Relaxed structures: P-6m2 WC(10-10) on Pm-3m HfRu(100)

5 cells of WC(10-10) on 4 of HfRu(100), with [2-423] along [010]; the film is strained by +1.7% and −0.9% in the plane and −0.2% along its normal. The learned potential PET-MAD placed the film on the substrate, for up to three pairs of terminations. DFT then relaxed up to 6 Å on each side of the interface, with the rest of the substrate held and the rest of the film rigid, and the same atoms of each slab alone.

The interface (25 C, 16 Hf, 16 Ru and 25 W atoms), relaxed in r2SCAN+rVV10:
82
Lattice="6.4389 0 0 0 6.4389 0 0 0 38.4" pbc="T T F"
Ru 1.609 1.605 7.284
Ru 4.829 1.605 7.284
Ru 1.609 4.825 7.284
Ru 4.829 4.825 7.284
Hf 0.001 3.216 8.585
Hf 3.22 3.216 8.585
Hf 0.001 6.435 8.585
Hf 3.22 6.435 8.585
Ru 1.611 1.608 10.301
Ru 4.83 1.608 10.301
Ru 1.611 4.827 10.301
Ru 4.83 4.827 10.301
Hf 0 0 11.839
Hf 3.219 0 11.839
Hf 0 3.219 11.839
Hf 3.219 3.219 11.839
Ru 1.609 1.606 13.479
Ru 4.83 1.606 13.472
Ru 1.61 4.824 13.477
Ru 4.829 4.824 13.473
Hf 3.225 0 15.08
Hf 0 3.205 15.089
Hf 3.217 3.22 15.086
Hf 6.433 6.425 15.08
Ru 1.598 1.592 16.707
Ru 4.811 1.61 16.674
Ru 1.619 4.829 16.699
Ru 4.845 4.812 16.675
Hf 3.297 0.083 18.35
Hf 0.056 3.021 18.389
Hf 3.124 3.396 18.379
Hf 6.385 6.335 18.357
C 1.653 3.218 20.209
C 4.195 4.545 20.244
C 5.588 1.871 20.259
C 2.972 0.658 20.413
C 0.368 5.768 20.409
W 1.033 1.281 21.088
W 3.619 2.549 21.107
W 6.163 3.875 21.12
W 2.305 5.143 21.085
W 4.886 6.43 21.11
C 4.249 1.285 22.79
C 0.385 2.568 22.762
C 2.954 3.854 22.756
C 5.527 5.141 22.792
C 1.669 6.432 22.787
W 6.181 0.64 23.618
W 2.315 1.926 23.615
W 4.888 3.212 23.615
W 1.023 4.498 23.617
W 3.596 5.784 23.618
C 2.957 0.636 25.292
C 5.533 1.924 25.292
C 1.67 3.212 25.292
C 4.245 4.5 25.292
C 0.382 5.788 25.292
W 1.023 1.281 26.13
W 3.598 2.569 26.13
W 6.174 3.857 26.13
W 2.311 5.145 26.13
W 4.886 6.432 26.13
C 4.242 1.28 27.797
C 0.378 2.568 27.797
C 2.954 3.856 27.797
C 5.529 5.143 27.797
C 1.666 6.431 27.797
W 6.174 0.638 28.651
W 2.311 1.926 28.651
W 4.886 3.213 28.651
W 1.023 4.501 28.651
W 3.598 5.789 28.651
C 2.953 0.635 30.355
C 5.528 1.923 30.355
C 1.665 3.211 30.355
C 4.24 4.499 30.355
C 0.377 5.787 30.355
W 1.022 1.28 31.077
W 3.597 2.568 31.077
W 6.173 3.856 31.077
W 2.309 5.143 31.077
W 4.885 6.431 31.077

The strained slab of P-6m2 WC(10-10) alone (25 C and 25 W atoms), relaxed in r2SCAN+rVV10:
50
Lattice="6.4389 0 0 0 6.4389 0 0 0 24" pbc="T T F"
C 2.956 0.617 6.704
C 5.532 1.904 6.704
C 1.669 3.192 6.704
C 4.244 4.48 6.704
C 0.381 5.768 6.704
W 1.025 1.261 7.299
W 3.6 2.548 7.299
W 6.176 3.836 7.299
W 2.312 5.124 7.299
W 4.888 6.412 7.299
C 4.244 1.26 9.011
C 0.38 2.548 9.011
C 2.956 3.835 9.011
C 5.531 5.123 9.011
C 1.668 6.411 9.011
W 6.176 0.617 9.835
W 2.312 1.904 9.835
W 4.888 3.192 9.835
W 1.024 4.48 9.835
W 3.6 5.768 9.835
C 2.957 0.616 11.511
C 5.533 1.904 11.511
C 1.669 3.192 11.511
C 4.245 4.479 11.511
C 0.382 5.767 11.511
W 1.023 1.261 12.349
W 3.598 2.549 12.349
W 6.174 3.836 12.349
W 2.31 5.124 12.349
W 4.886 6.412 12.349
C 4.242 1.26 14.016
C 0.378 2.547 14.016
C 2.954 3.835 14.016
C 5.529 5.123 14.016
C 1.666 6.411 14.016
W 6.174 0.617 14.87
W 2.31 1.905 14.87
W 4.886 3.193 14.87
W 1.023 4.481 14.87
W 3.598 5.769 14.87
C 2.953 0.615 16.573
C 5.528 1.903 16.573
C 1.665 3.191 16.573
C 4.24 4.478 16.573
C 0.377 5.766 16.573
W 1.021 1.26 17.296
W 3.597 2.547 17.296
W 6.173 3.835 17.296
W 2.309 5.123 17.296
W 4.885 6.411 17.296

The interface (25 C, 16 Hf, 16 Ru and 25 W atoms), relaxed in r2SCAN+rVV10:
82
Lattice="6.4389 0 0 0 6.4389 0 0 0 38.4" pbc="T T F"
Hf 0.003 0.003 7.352
Hf 3.222 0.003 7.352
Hf 0.003 3.223 7.352
Hf 3.222 3.223 7.352
Ru 1.61 1.608 8.891
Ru 4.83 1.608 8.891
Ru 1.61 4.827 8.891
Ru 4.83 4.827 8.891
Hf 0.003 0 10.579
Hf 3.222 0 10.579
Hf 0.003 3.219 10.579
Hf 3.222 3.219 10.579
Ru 1.61 1.61 12.182
Ru 4.829 1.61 12.182
Ru 1.61 4.829 12.182
Ru 4.829 4.829 12.182
Hf 0.005 0.001 13.812
Hf 3.226 0.002 13.839
Hf 0.006 3.223 13.788
Hf 3.226 3.224 13.825
Ru 1.634 1.607 15.354
Ru 4.832 1.606 15.389
Ru 1.631 4.848 15.398
Ru 4.825 4.842 15.38
Hf 0.025 3.166 16.936
Hf 0.018 0.015 17.037
Hf 3.217 3.272 17.089
Hf 3.26 0.039 17.172
Ru 1.575 1.647 18.421
Ru 5.119 4.701 18.489
Ru 4.819 1.746 18.578
Ru 1.536 4.837 18.566
C 0.084 4.265 20.149
C 5.231 0.362 20.236
C 4.005 2.874 20.28
C 2.65 5.466 20.264
C 1.387 1.625 20.387
W 3.321 0.977 20.995
W 5.908 2.269 21.031
W 2.038 3.538 21.002
W 4.594 4.85 21.033
W 0.734 6.151 21.012
C 0.087 0.989 22.705
C 2.681 2.266 22.699
C 5.253 3.558 22.688
C 1.381 4.849 22.678
C 3.951 6.141 22.688
W 2.026 0.339 23.534
W 4.601 1.628 23.536
W 0.748 2.921 23.532
W 3.313 4.201 23.529
W 5.892 5.493 23.526
C 5.248 0.341 25.208
C 1.385 1.628 25.208
C 3.96 2.916 25.208
C 0.097 4.204 25.208
C 2.672 5.492 25.208
W 3.313 0.985 26.046
W 5.889 2.273 26.046
W 2.026 3.561 26.046
W 4.601 4.849 26.046
W 0.738 6.136 26.046
C 0.093 0.984 27.712
C 2.669 2.272 27.712
C 5.245 3.56 27.712
C 1.381 4.848 27.712
C 3.957 6.135 27.712
W 2.026 0.342 28.567
W 4.601 1.63 28.567
W 0.738 2.917 28.567
W 3.313 4.205 28.567
W 5.889 5.493 28.567
C 5.243 0.34 30.27
C 1.38 1.627 30.27
C 3.955 2.915 30.27
C 0.092 4.203 30.27
C 2.668 5.491 30.27
W 3.312 0.984 30.993
W 5.888 2.272 30.993
W 2.024 3.559 30.993
W 4.6 4.847 30.993
W 0.737 6.135 30.993
